Relaxed structures: Pm-3m BaMoO3(111) on R-3m Bi2Se3(0001)

4 cells of BaMoO3(111) on 7 of Bi2Se3(0001), with [1-10] along [41-50]; the film is strained by −3.7% and −3.7% in the plane and +3.2% along its normal. The learned potential PET-MAD placed the film on the substrate, for up to three pairs of terminations. DFT then relaxed up to 6 Å on each side of the interface, with the rest of the substrate held and the rest of the film rigid, and the same atoms of each slab alone.

The interface (20 Ba, 42 Bi, 20 Mo, 60 O and 63 Se atoms), relaxed in r2SCAN+rVV10:
205
Lattice="-2.0738 10.7757 0 -8.2951 -7.1838 0 0 0 53.76" pbc="T T F"
Se -8.287 -7.177 7.245
Se -6.213 -3.585 7.245
Se -8.287 0.007 7.245
Se -4.139 0.007 7.245
Se -6.213 3.599 7.245
Se -2.066 3.599 7.245
Se -4.139 7.191 7.245
Bi -8.289 -2.388 8.784
Bi -4.141 -2.388 8.784
Bi -6.215 1.204 8.784
Bi -2.067 1.204 8.784
Bi -8.289 4.795 8.784
Bi -4.141 4.795 8.784
Bi -2.067 8.387 8.784
Se -8.29 -4.786 10.72
Se -6.216 -1.194 10.72
Se -2.069 -1.194 10.72
Se -8.29 2.398 10.72
Se -4.143 2.398 10.72
Se -6.216 5.99 10.72
Se -2.069 5.99 10.72
Bi -6.221 -3.592 12.639
Bi -8.295 0 12.639
Bi -4.148 0 12.639
Bi 0 0 12.639
Bi -6.221 3.592 12.639
Bi -2.074 3.592 12.639
Bi -4.148 7.184 12.639
Se -8.295 -2.395 14.198
Se -4.148 -2.395 14.198
Se -6.221 1.197 14.198
Se -2.074 1.197 14.198
Se -8.295 4.789 14.198
Se -4.148 4.789 14.198
Se -2.074 8.381 14.198
Se -8.295 -4.789 16.945
Se -6.221 -1.197 16.945
Se -2.074 -1.197 16.945
Se -8.295 2.395 16.945
Se -4.148 2.395 16.945
Se -6.221 5.986 16.945
Se -2.074 5.986 16.945
Bi -6.221 -3.592 18.503
Bi -8.295 0 18.503
Bi -4.148 0 18.503
Bi 0 0 18.503
Bi -6.221 3.592 18.503
Bi -2.074 3.592 18.503
Bi -4.148 7.184 18.503
Se -8.295 -2.395 20.439
Se -4.148 -2.395 20.439
Se -6.221 1.197 20.439
Se -2.074 1.197 20.439
Se -8.295 4.789 20.439
Se -4.148 4.789 20.439
Se -2.074 8.381 20.439
Bi -8.295 -4.789 22.374
Bi -6.221 -1.197 22.374
Bi -2.074 -1.197 22.374
Bi -8.295 2.395 22.374
Bi -4.148 2.395 22.374
Bi -6.221 5.986 22.374
Bi -2.074 5.986 22.374
Se -6.221 -3.592 23.933
Se -8.295 0 23.933
Se -4.148 0 23.933
Se 0 0 23.933
Se -6.221 3.592 23.933
Se -2.074 3.592 23.933
Se -4.148 7.184 23.933
Se -8.295 -2.395 26.68
Se -4.148 -2.395 26.68
Se -6.221 1.197 26.68
Se -2.074 1.197 26.68
Se -8.295 4.789 26.68
Se -4.148 4.789 26.68
Se -2.074 8.381 26.68
Bi -8.295 -4.789 28.238
Bi -6.221 -1.197 28.238
Bi -2.074 -1.197 28.238
Bi -8.295 2.395 28.238
Bi -4.148 2.395 28.238
Bi -6.221 5.986 28.238
Bi -2.074 5.986 28.238
Se -6.192 3.496 29.936
Se -4.182 -0.005 30.077
Se -0.129 -0.014 30.141
Se -2.075 3.6 30.157
Se -6.146 -3.613 30.297
Se -4.162 7.287 30.307
Se -8.275 -0.163 30.381
Bi -2.299 1.232 31.732
Bi -1.992 8.332 31.975
Bi -8.167 -2.55 32.126
Bi -4.162 -2.279 32.114
Bi -8.053 4.508 32.102
Bi -5.05 4.683 32.311
Bi -4.993 1.941 33.536
Se -1.977 -1.015 33.618
Se -1.958 5.999 33.596
Se -8.444 2.397 33.907
Se -6.293 -1.469 33.968
Se -7.357 -4.838 34.059
Se -5.811 6.732 34.219
Se -2.409 2.555 34.387
Mo -5.833 -3.523 35.703
Mo -6.808 1.865 35.746
Mo -1.722 0.268 35.769
Mo -2.738 5.344 35.823
Ba -7.925 -1.097 36.834
Ba -8.958 4.233 36.815
O -2.758 9.684 36.848
O -7.384 -3.721 36.932
O -5.26 -2.057 36.898
O -3.233 -0.188 36.869
O -5.834 0.649 36.896
O -8.418 1.545 36.934
O -6.405 3.354 36.861
O -4.316 5.125 36.886
O -6.962 6.024 36.908
O -2.272 6.936 36.875
Ba -4.77 7.922 36.869
O -1.133 1.594 37.021
O -1.664 4.316 36.973
Ba -3.832 2.459 37.078
Mo -4.796 -0.546 38.013
Mo -5.892 4.869 38.019
Mo -1.714 8.461 37.976
Mo -0.604 3.096 38.078
O -7.894 -5.294 39.302
Ba -5.824 -3.507 39.27
O -8.421 -2.604 39.317
O -3.757 -1.718 39.272
O -6.361 -0.831 39.255
O -8.967 0.074 39.26
Ba -1.687 0.075 39.284
O -4.293 0.962 39.295
Ba -6.899 1.855 39.276
O -9.482 2.771 39.258
O -2.2 2.785 39.31
O -4.825 3.676 39.291
O -7.409 4.56 39.283
Ba -2.744 5.484 39.301
O -5.335 6.372 39.266
O -3.254 8.167 39.263
Mo -7.917 -1.118 40.497
Mo -3.771 2.472 40.5
Mo -8.954 4.259 40.49
Mo -4.802 7.86 40.494
O -6.359 -5.01 41.674
O -4.286 -3.214 41.674
O -6.878 -2.316 41.674
O -2.212 -1.418 41.674
Ba -4.804 -0.52 41.674
O -7.396 0.378 41.674
O -0.138 0.378 41.674
O -2.73 1.276 41.674
O -5.323 2.174 41.674
O -7.915 3.072 41.674
Ba -0.657 3.072 41.674
O -3.249 3.97 41.674
Ba -5.841 4.868 41.674
O -1.175 5.766 41.674
O -3.767 6.664 41.674
Ba -1.694 8.46 41.674
Mo -5.841 -3.512 42.848
Mo -1.694 0.08 42.848
Mo -6.878 1.876 42.848
Mo -2.731 5.468 42.848
O -7.395 -3.811 44.033
O -5.327 -2.021 44.035
O -3.247 -0.219 44.033
O -5.845 0.682 44.033
O -8.431 1.577 44.033
O -1.179 1.571 44.035
O -6.364 3.367 44.035
O -1.697 4.274 44.033
O -4.284 5.169 44.033
O -6.882 6.07 44.033
O -2.216 6.959 44.035
O -2.734 9.662 44.033
Ba -7.918 -1.117 44.112
Ba -3.77 2.475 44.112
Ba -8.954 4.271 44.112
Ba -4.807 7.862 44.112
Mo -4.806 -0.516 45.386
Mo -0.659 3.075 45.386
Mo -5.843 4.871 45.386
Mo -1.696 8.463 45.386
O -7.938 -5.283 46.294
O -8.447 -2.641 46.296
O -3.79 -1.691 46.294
O -6.333 -0.812 46.292
O -8.975 0.105 46.294
O -4.299 0.951 46.296
O -9.483 2.747 46.296
O -2.185 2.78 46.292
O -4.827 3.696 46.294
O -7.37 4.576 46.292
O -5.336 6.339 46.296
O -3.222 8.168 46.292
Ba -5.845 -3.512 46.574
Ba -1.698 0.08 46.574
Ba -6.882 1.876 46.574
Ba -2.734 5.468 46.574

The strained slab of Pm-3m BaMoO3(111) alone (20 Ba, 20 Mo and 60 O atoms), relaxed in r2SCAN+rVV10:
100
Lattice="-2.0738 10.7757 0 -8.2951 -7.1838 0 0 0 24" pbc="T T F"
Mo -5.842 -3.588 6.685
Mo -1.703 0.007 6.683
Mo -6.889 1.795 6.685
Mo -2.739 5.39 6.68
O -5.308 -2.019 7.441
O -3.336 -0.312 7.44
O -5.793 0.544 7.441
O -8.541 1.485 7.402
O -1.147 1.58 7.416
O -1.637 4.135 7.423
O -4.372 5.07 7.434
O -6.825 5.913 7.407
O -2.205 6.955 7.447
O -2.699 9.522 7.447
O -7.471 -3.896 7.451
O -6.341 3.352 7.455
Ba -7.923 -1.191 7.757
Ba -3.771 2.398 7.757
Ba -8.96 4.193 7.754
Ba -4.814 7.784 7.758
Mo -0.66 3.001 8.749
Mo -4.812 -0.592 8.756
Mo -5.847 4.791 8.751
Mo -1.706 8.387 8.751
O -7.915 -5.395 9.983
O -8.437 -2.669 9.988
O -3.766 -1.802 9.985
O -6.382 -0.895 9.985
O -8.948 -0.005 9.978
O -4.287 0.922 9.987
O -9.469 2.718 9.98
O -2.236 2.696 9.976
O -4.802 3.588 9.989
O -7.419 4.496 9.982
O -5.325 6.312 9.979
O -3.27 8.085 9.99
Ba -5.852 -3.586 10.075
Ba -1.702 0.005 10.077
Ba -6.885 1.803 10.075
Ba -2.736 5.393 10.071
Mo -7.924 -1.191 11.232
Mo -3.775 2.4 11.232
Mo -8.961 4.196 11.23
Mo -4.813 7.787 11.232
O -6.368 -5.081 12.415
O -4.294 -3.285 12.415
O -6.886 -2.387 12.415
O -2.22 -1.489 12.415
Ba -4.812 -0.591 12.415
O -7.405 0.307 12.415
O -0.146 0.307 12.415
O -2.739 1.205 12.415
O -5.331 2.103 12.415
O -7.923 3.001 12.415
Ba -0.665 3.001 12.415
O -3.257 3.899 12.415
Ba -5.849 4.797 12.415
O -1.183 5.695 12.415
O -3.776 6.593 12.415
Ba -1.702 8.389 12.415
Mo -5.85 -3.584 13.588
Mo -1.702 0.008 13.588
Mo -6.886 1.804 13.588
Mo -2.739 5.396 13.588
O -7.403 -3.882 14.774
O -5.335 -2.092 14.776
O -3.255 -0.29 14.774
O -5.853 0.61 14.774
O -8.44 1.506 14.774
O -1.188 1.5 14.776
O -6.372 3.296 14.776
O -1.706 4.202 14.774
O -4.292 5.098 14.774
O -6.89 5.998 14.774
O -2.224 6.888 14.776
O -2.742 9.59 14.774
Ba -7.926 -1.189 14.853
Ba -3.778 2.403 14.853
Ba -8.963 4.199 14.853
Ba -4.815 7.791 14.853
Mo -4.815 -0.588 16.127
Mo -0.667 3.004 16.127
Mo -5.852 4.8 16.127
Mo -1.704 8.392 16.127
O -7.946 -5.355 17.035
O -8.455 -2.712 17.037
O -3.798 -1.763 17.035
O -6.341 -0.884 17.033
O -8.983 0.033 17.035
O -4.307 0.88 17.037
O -9.492 2.675 17.037
O -2.194 2.708 17.033
O -4.835 3.625 17.035
O -7.378 4.504 17.033
O -5.344 6.267 17.037
O -3.23 8.096 17.033
Ba -5.853 -3.583 17.315
Ba -1.706 0.009 17.315
Ba -6.89 1.805 17.315
Ba -2.743 5.397 17.315

The interface (20 Ba, 42 Bi, 20 Mo, 60 O and 63 Se atoms), relaxed in r2SCAN+rVV10:
205
Lattice="-2.0738 10.7757 0 -8.2951 -7.1838 0 0 0 53.76" pbc="T T F"
Se -8.287 -7.177 6.743
Se -6.213 -3.585 6.743
Se -8.287 0.007 6.743
Se -4.139 0.007 6.743
Se -6.213 3.599 6.743
Se -2.066 3.599 6.743
Se -4.139 7.191 6.743
Bi -8.289 -2.388 8.282
Bi -4.141 -2.388 8.282
Bi -6.215 1.204 8.282
Bi -2.067 1.204 8.282
Bi -8.289 4.795 8.282
Bi -4.141 4.795 8.282
Bi -2.067 8.387 8.282
Se -8.29 -4.786 10.219
Se -6.216 -1.194 10.219
Se -2.069 -1.194 10.219
Se -8.29 2.398 10.219
Se -4.143 2.398 10.219
Se -6.216 5.99 10.219
Se -2.069 5.99 10.219
Bi -6.221 -3.592 12.138
Bi -8.295 0 12.138
Bi -4.148 0 12.138
Bi 0 0 12.138
Bi -6.221 3.592 12.138
Bi -2.074 3.592 12.138
Bi -4.148 7.184 12.138
Se -8.295 -2.395 13.697
Se -4.148 -2.395 13.697
Se -6.221 1.197 13.697
Se -2.074 1.197 13.697
Se -8.295 4.789 13.697
Se -4.148 4.789 13.697
Se -2.074 8.381 13.697
Se -8.295 -4.789 16.443
Se -6.221 -1.197 16.443
Se -2.074 -1.197 16.443
Se -8.295 2.395 16.443
Se -4.148 2.395 16.443
Se -6.221 5.986 16.443
Se -2.074 5.986 16.443
Bi -6.221 -3.592 18.002
Bi -8.295 0 18.002
Bi -4.148 0 18.002
Bi 0 0 18.002
Bi -6.221 3.592 18.002
Bi -2.074 3.592 18.002
Bi -4.148 7.184 18.002
Se -8.295 -2.395 19.938
Se -4.148 -2.395 19.938
Se -6.221 1.197 19.938
Se -2.074 1.197 19.938
Se -8.295 4.789 19.938
Se -4.148 4.789 19.938
Se -2.074 8.381 19.938
Bi -8.295 -4.789 21.873
Bi -6.221 -1.197 21.873
Bi -2.074 -1.197 21.873
Bi -8.295 2.395 21.873
Bi -4.148 2.395 21.873
Bi -6.221 5.986 21.873
Bi -2.074 5.986 21.873
Se -6.221 -3.592 23.432
Se -8.295 0 23.432
Se -4.148 0 23.432
Se 0 0 23.432
Se -6.221 3.592 23.432
Se -2.074 3.592 23.432
Se -4.148 7.184 23.432
Se -8.295 -2.395 26.178
Se -4.148 -2.395 26.178
Se -6.221 1.197 26.178
Se -2.074 1.197 26.178
Se -8.295 4.789 26.178
Se -4.148 4.789 26.178
Se -2.074 8.381 26.178
Bi -8.295 -4.789 27.737
Bi -6.221 -1.197 27.737
Bi -2.074 -1.197 27.737
Bi -8.295 2.395 27.737
Bi -4.148 2.395 27.737
Bi -6.221 5.986 27.737
Bi -2.074 5.986 27.737
Se -6.222 -3.592 29.708
Se -8.316 -0.008 29.712
Se -4.171 0.006 29.715
Se -10.345 3.584 29.71
Se -6.225 3.596 29.713
Se -2.071 3.582 29.709
Se -4.152 7.208 29.716
Bi -2.042 1.179 31.52
Bi -4.162 4.809 31.518
Bi -8.281 -2.368 31.558
Bi -4.14 -2.414 31.56
Bi -6.249 1.168 31.558
Bi -8.312 4.783 31.576
Bi -2.07 8.386 31.633
Se -4.148 2.395 33.012
Se -8.324 -4.783 33.135
Se -2.09 5.985 33.145
Se -6.247 -1.183 33.176
Se -2.09 -1.196 33.166
Se -8.318 2.419 33.196
Se -6.22 5.994 33.153
Ba -3.331 -2.868 35.983
Ba -8.499 -1.064 35.997
Ba -9.555 4.278 35.994
Ba -4.382 2.525 36.235
O -8.018 -3.762 36.657
O -5.906 -1.962 36.666
O -3.884 -0.204 36.668
O -6.427 0.675 36.671
O -9.07 1.595 36.667
O -1.746 1.652 36.665
O -6.969 3.456 36.676
O -2.257 4.298 36.673
O -4.938 5.221 36.674
O -7.481 6.088 36.652
O -2.819 7.04 36.655
O -3.302 9.682 36.668
Mo -5.408 -0.5 37.561
Mo -1.235 3.12 37.55
Mo -6.469 4.935 37.559
Mo -2.303 8.494 37.556
Ba -6.448 -3.47 38.8
Ba -2.292 0.12 38.785
Ba -7.487 1.915 38.786
Ba -3.336 5.51 38.785
O -8.519 -5.258 38.943
O -6.959 -0.783 38.945
O -9.564 0.119 38.942
O -4.889 1.017 38.934
O -10.072 2.809 38.946
O -2.818 2.813 38.93
O -5.409 3.712 38.937
O -7.993 4.618 38.948
O -5.938 6.403 38.945
O -3.849 8.203 38.941
O -9.037 -2.584 38.951
O -4.379 -1.669 38.952
Mo -7.485 -6.467 40.099
Mo -3.336 -2.874 40.1
Mo -8.522 -1.078 40.099
Mo -4.373 2.515 40.094
Ba -5.411 -0.48 41.235
Ba -1.265 3.11 41.231
Ba -6.447 4.905 41.234
Ba -2.3 8.498 41.234
O -6.968 -4.971 41.297
O -4.889 -3.172 41.298
O -7.488 -2.272 41.3
O -2.818 -1.378 41.296
O -8.004 0.419 41.294
O -0.743 0.42 41.294
O -3.341 1.32 41.296
O -5.926 2.216 41.294
O -8.524 3.115 41.299
O -3.855 4.01 41.293
O -1.779 5.808 41.296
O -4.376 6.706 41.297
Mo -6.446 -3.472 42.468
Mo -2.299 0.12 42.468
Mo -7.483 1.916 42.468
Mo -3.336 5.508 42.468
Ba -7.483 -6.466 43.611
Ba -3.336 -2.875 43.611
Ba -8.52 -1.079 43.611
Ba -4.372 2.513 43.611
O -5.41 -4.663 43.703
O -7.993 -3.771 43.713
O -5.927 -1.981 43.709
O -1.263 -1.072 43.703
O -3.845 -0.179 43.713
O -6.447 0.724 43.703
O -9.029 1.617 43.713
O -1.779 1.611 43.709
O -6.963 3.407 43.709
O -2.3 4.316 43.703
O -4.882 5.209 43.713
O -2.816 6.999 43.709
Mo -5.412 -0.475 44.94
Mo -1.265 3.117 44.94
Mo -6.449 4.913 44.94
Mo -2.302 8.505 44.94
Ba -6.447 -3.467 45.932
Ba -2.3 0.125 45.932
Ba -7.484 1.921 45.932
Ba -3.337 5.512 45.932
O -6.883 -0.756 46.235
O -2.735 2.836 46.235
O -7.92 4.632 46.235
O -3.772 8.224 46.235
O -8.592 -5.178 46.29
O -9.072 -2.656 46.255
O -4.444 -1.586 46.29
O -9.629 0.21 46.29
O -4.924 0.936 46.255
O -10.108 2.731 46.255
O -5.481 3.802 46.29
O -5.961 6.323 46.255
Mo -7.489 -6.456 46.999
Mo -3.342 -2.864 46.999
Mo -8.526 -1.069 46.999
Mo -4.379 2.523 46.999

The strained slab of Pm-3m BaMoO3(111) alone (20 Ba, 20 Mo and 60 O atoms), relaxed in r2SCAN+rVV10:
100
Lattice="-2.0738 10.7757 0 -8.2951 -7.1838 0 0 0 24" pbc="T T F"
Ba -7.489 -6.46 6.685
Ba -3.341 -2.869 6.685
Ba -8.525 -1.073 6.685
Ba -4.378 2.519 6.685
O -8.042 -3.771 6.965
O -5.921 -1.938 6.963
O -3.894 -0.179 6.965
O -6.427 0.699 6.965
O -9.078 1.617 6.965
O -1.774 1.654 6.963
O -6.958 3.45 6.963
O -2.28 4.291 6.965
O -4.931 5.209 6.965
O -7.464 6.087 6.965
O -2.811 7.042 6.963
O -3.317 9.679 6.965
Mo -5.416 -0.475 7.896
Mo -1.268 3.116 7.896
Mo -6.453 4.912 7.896
Mo -2.305 8.504 7.896
Ba -6.453 -3.469 9.123
Ba -2.305 0.123 9.123
Ba -7.49 1.918 9.123
Ba -3.342 5.51 9.123
O -8.525 -5.267 9.23
O -9.043 -2.568 9.235
O -4.377 -1.675 9.23
O -6.973 -0.776 9.229
O -9.562 0.121 9.23
O -4.896 1.023 9.235
O -10.08 2.819 9.235
O -2.826 2.816 9.229
O -5.414 3.713 9.23
O -8.01 4.612 9.23
O -5.933 6.411 9.235
O -3.863 8.204 9.229
Mo -7.49 -6.463 10.43
Mo -3.343 -2.871 10.43
Mo -8.527 -1.075 10.43
Mo -4.38 2.517 10.43
O -6.972 -4.965 11.613
O -4.899 -3.169 11.616
O -7.491 -2.271 11.618
O -2.824 -1.373 11.613
Ba -5.417 -0.478 11.563
O -8.009 0.423 11.613
O -0.751 0.423 11.616
O -3.344 1.321 11.618
O -5.936 2.219 11.616
O -8.528 3.116 11.618
Ba -1.269 3.114 11.563
O -3.861 4.015 11.613
Ba -6.454 4.91 11.563
O -1.788 5.811 11.616
O -4.381 6.708 11.618
Ba -2.306 8.502 11.562
Mo -6.452 -3.468 12.791
Mo -2.304 0.124 12.791
Mo -7.489 1.92 12.791
Mo -3.341 5.512 12.791
Ba -7.489 -6.462 13.934
Ba -3.341 -2.87 13.934
Ba -8.526 -1.074 13.934
Ba -4.378 2.517 13.934
O -5.416 -4.659 14.026
O -7.998 -3.767 14.036
O -5.932 -1.977 14.032
O -1.269 -1.067 14.026
O -3.851 -0.175 14.036
O -6.453 0.728 14.026
O -9.035 1.621 14.036
O -1.785 1.615 14.032
O -6.969 3.411 14.032
O -2.305 4.32 14.026
O -4.888 5.213 14.036
O -2.822 7.003 14.032
Mo -5.418 -0.471 15.263
Mo -1.271 3.121 15.263
Mo -6.455 4.917 15.263
Mo -2.308 8.509 15.263
Ba -6.453 -3.463 16.255
Ba -2.305 0.129 16.255
Ba -7.49 1.925 16.255
Ba -3.342 5.516 16.255
O -8.597 -5.174 16.613
O -9.077 -2.652 16.578
O -4.45 -1.582 16.613
O -6.889 -0.752 16.558
O -9.634 0.214 16.613
O -4.93 0.94 16.578
O -10.114 2.736 16.578
O -2.741 2.84 16.558
O -5.487 3.806 16.613
O -7.925 4.636 16.558
O -5.967 6.327 16.578
O -3.778 8.228 16.558
Mo -7.495 -6.452 17.323
Mo -3.347 -2.86 17.323
Mo -8.532 -1.064 17.323
Mo -4.384 2.527 17.323
